Relaxed crystal structures

CrRhO3 (R-3), relaxed in r2SCAN+U:
{"group": "R-3", "cell": {"a": 5.071, "c": 13.703}, "sites": [["Rh", "6c", 0, 0, 0.3457], ["Cr", "6c", 0, 0, 0.1496], ["O", "18f", 0.3049, 0.0027, 0.2474]]}

GaCrO3 (R32), relaxed in r2SCAN+U:
{"group": "R32", "cell": {"a": 4.993, "c": 13.479}, "sites": [["Ga", "6c", 0, 0, 0.1028], ["Cr", "6c", 0, 0, 0.4002], ["O", "9d", 0.3032, 0, 0], ["O", "9e", 0.6939, 0, 0.5]]}
